Relaxed crystal structures

Sc5In6 (P4/mmm), relaxed in PBEsol:
{"group": "P4/mmm", "cell": {"a": 3.176, "c": 24.187}, "sites": [["Sc", "1a", 0, 0, 0], ["Sc", "2g", 0, 0, 0.176], ["Sc", "2g", 0, 0, 0.352], ["In", "2h", 0.5, 0.5, 0.0882], ["In", "2h", 0.5, 0.5, 0.2646], ["In", "2h", 0.5, 0.5, 0.441]]}

Sc5In6 (Immm), relaxed in PBEsol:
{"group": "Immm", "cell": {"a": 4.898, "b": 6.954, "c": 14.616}, "sites": [["Sc", "2a", 0, 0, 0], ["Sc", "4i", 0, 0, 0.3196], ["Sc", "4j", 0.5, 0, 0.1593], ["In", "4h", 0, 0.2149, 0.5], ["In", "8l", 0, 0.2704, 0.1553]]}
